Relaxed surfaces of HgZrB2O6 (R-3)

Miller indices refer to the conventional cell with roughly a = 4.9 Å, c = 16.1 Å. A slab's termination, or an adsorbate's site, needn't be the most stable one. Unless it was free, the lattice is the bulk crystal's, which may come from another functional.

A (01-12) slab (6 B, 3 Hg, 18 O and 3 Zr atoms), relaxed in r2SCAN:
30
Lattice="4.9712 0 0 0 6.0288 0 0 0 28.4896" pbc="T T F"
O 1.098 4.44 8.931
B 4.745 4.426 9.141
O 3.896 5.511 9.163
O 4.047 3.286 9.581
Hg 4.914 1.559 10.359
Zr 2.468 4.639 10.374
O 1.938 2.913 11.323
O 0.884 5.895 11.289
O 3.622 5.381 12.018
B 0.001 5.329 12.227
B 2.499 2.358 12.445
O 3.85 2.314 12.608
O 0.548 4.703 13.312
O 1.665 1.86 13.435
Zr 0 2.894 14.245
Hg 2.486 5.909 14.245
O 3.306 3.929 15.055
O 4.423 1.086 15.177
O 1.121 3.475 15.882
B 2.473 3.431 16.045
B 4.97 0.46 16.262
O 1.349 0.408 16.471
O 3.033 2.876 17.167
O 4.087 5.923 17.2
Zr 2.503 1.149 18.115
Hg 0.057 4.229 18.13
O 0.924 2.503 18.908
O 1.075 0.278 19.327
B 0.226 1.363 19.349
O 3.873 1.349 19.559

A (0001) slab (12 B, 6 Hg, 36 O and 6 Zr atoms), relaxed in r2SCAN:
60
Lattice="4.9712 0 0 0 8.6104 0 0 0 30.9053" pbc="T T F"
Hg 0.035 8.609 8.324
O 4.011 1.858 8.671
O 2.141 8.459 8.737
B 4.932 2.901 8.827
O 3.851 6.857 8.838
O 1.278 2.586 8.88
B 2.505 7.122 8.879
O 4.437 4.131 9
O 1.598 6.157 9.033
Zr 2.462 1.57 10.114
Zr 0.027 5.623 10.175
O 3.592 0.17 11.262
O 0.814 1.091 11.293
O 3.083 3.051 11.394
B 2.512 4.311 11.448
O 0.512 7.343 11.415
B 4.952 8.598 11.36
O 1.143 4.414 11.462
O 3.306 5.421 11.457
Hg 0.015 2.851 12.845
Hg 2.476 7.199 12.76
O 1.666 0.327 14.206
O 3.855 1.261 14.192
B 2.489 1.427 14.196
O 1.953 2.693 14.205
O 4.151 4.639 14.232
O 1.361 5.593 14.242
B 4.967 5.746 14.223
O 4.411 7.004 14.239
Zr 0 0 15.453
Zr 2.486 4.305 15.453
O 0.56 1.606 16.666
B 0.004 2.865 16.682
O 3.61 3.018 16.664
O 0.821 3.971 16.674
O 3.018 5.918 16.701
B 2.482 7.183 16.71
O 1.116 7.349 16.714
O 3.306 8.284 16.699
Hg 2.495 1.412 18.146
Hg 4.957 5.76 18.061
O 1.665 3.189 19.449
O 3.828 4.197 19.443
B 0.019 0.012 19.546
O 4.46 1.268 19.491
B 2.459 4.299 19.458
O 1.888 5.559 19.511
O 4.157 7.52 19.613
O 1.38 8.44 19.643
Zr 4.944 2.988 20.73
Zr 2.509 7.041 20.791
O 3.373 2.453 21.872
O 0.534 4.479 21.906
B 2.466 1.488 22.026
O 3.693 6.024 22.026
O 1.12 1.754 22.068
B 0.04 5.71 22.078
O 2.83 0.151 22.168
O 0.96 6.752 22.235
Hg 4.937 0.001 22.581

A (10-17) slab (24 B, 12 Hg, 72 O and 12 Zr atoms), relaxed in r2SCAN:
120
Lattice="9.9425 0 0 -2.4856 11.3587 0 0 0 27.0569" pbc="T T F"
O 5.872 8.427 7.499
O 0.821 8.321 7.568
O -1.429 9.002 7.747
O 3.571 8.881 7.927
B -0.065 9.238 7.986
B 4.872 9.226 7.959
Hg 7.395 10.817 8.212
O -0.76 4.322 8.539
O 4.168 4.402 8.479
Zr 7.238 7.466 8.625
O 5.26 10.449 8.561
O 1.162 5.752 8.742
Zr 2.29 7.537 8.673
O 0.282 10.363 8.688
B -0.203 5.522 8.841
O 6.089 5.805 8.769
B 4.717 5.553 8.91
O -0.995 6.586 9.277
O 0.951 1.002 9.378
Hg 2.4 3.812 9.481
Hg 7.39 3.792 9.495
O 3.959 6.559 9.502
O 5.888 0.98 9.56
O 8.684 1.589 10.021
B 0.067 1.873 10.002
B 5.041 1.92 10.029
O 3.692 1.706 10.064
Zr 2.608 0 10.411
O 1.862 8.373 10.445
O 6.871 8.381 10.355
Zr 7.372 0.015 10.455
O 0.627 2.978 10.619
O 5.594 3.088 10.583
B 2.488 9.498 10.974
B 7.458 9.506 10.958
O -1.126 9.618 11.009
O 3.852 9.586 10.991
O 1.71 10.52 11.434
O 6.633 10.501 11.379
Hg 4.891 7.536 11.556
Hg -0.084 7.582 11.592
O 3.28 4.694 11.744
O 8.267 4.711 11.707
O 6.062 5.545 12.029
O 1.076 5.553 11.991
B 2.44 5.691 12.145
B 7.427 5.694 12.138
O 1.932 0.821 12.27
O 6.887 0.84 12.332
Zr -0.007 3.793 12.492
Zr 4.958 3.792 12.494
O 2.942 6.836 12.72
O 7.934 6.851 12.69
B 2.47 1.927 12.889
B 7.437 1.951 12.934
O 3.843 2.087 12.973
O 8.807 2.102 12.987
O 1.648 2.893 13.415
Hg 0.007 0.054 13.453
O 6.624 2.926 13.458
Hg 4.964 0.073 13.604
O 0.838 8.593 13.642
O 5.804 8.56 13.599
O -1.357 9.399 14.084
O 3.621 9.384 14.07
B 4.992 9.535 14.123
B 0.015 9.559 14.168
O -0.457 4.65 14.337
O 4.494 4.635 14.367
Zr 2.493 7.693 14.565
Zr 7.47 7.694 14.563
O 5.541 10.646 14.725
O 0.554 10.665 14.787
B 0.045 5.795 14.912
B 5.001 5.792 14.919
O 6.367 5.942 15.028
O 1.41 5.933 15.066
O -0.794 6.792 15.313
O 4.161 6.775 15.35
Hg 2.569 3.904 15.465
Hg 7.537 3.95 15.501
O 0.775 0.967 15.623
O 5.795 0.985 15.678
O 3.612 1.868 16.048
O 8.577 1.901 16.066
B -0.002 1.988 16.083
B 4.97 1.98 16.099
O 1.858 8.508 16.438
O 6.834 8.398 16.474
Zr 2.363 0.128 16.646
Zr 7.541 0.112 16.602
O 0.624 3.113 16.612
O 5.557 3.105 16.702
B 7.387 9.566 17.028
O -1.207 9.78 16.993
O 3.744 9.897 17.036
B 2.419 9.613 17.055
O 6.541 10.506 17.497
O 8.469 4.928 17.555
Hg 0.086 7.674 17.576
Hg 5.038 7.694 17.562
O 1.535 10.484 17.679
O 3.481 4.9 17.78
B 7.711 5.933 18.147
B 2.689 5.964 18.216
O 1.324 5.735 18.315
O 6.34 5.681 18.288
O 2.204 1.123 18.369
Zr 0.196 3.949 18.384
Zr 5.19 4.02 18.432
O 7.168 1.037 18.496
O 3.246 7.164 18.518
O 8.26 7.084 18.578
Hg 5.033 0.669 18.845
B 2.551 2.248 19.071
B 7.556 2.26 19.097
O 8.857 2.605 19.13
O 3.914 2.484 19.31
O 1.664 3.165 19.489
O 6.556 3.059 19.558
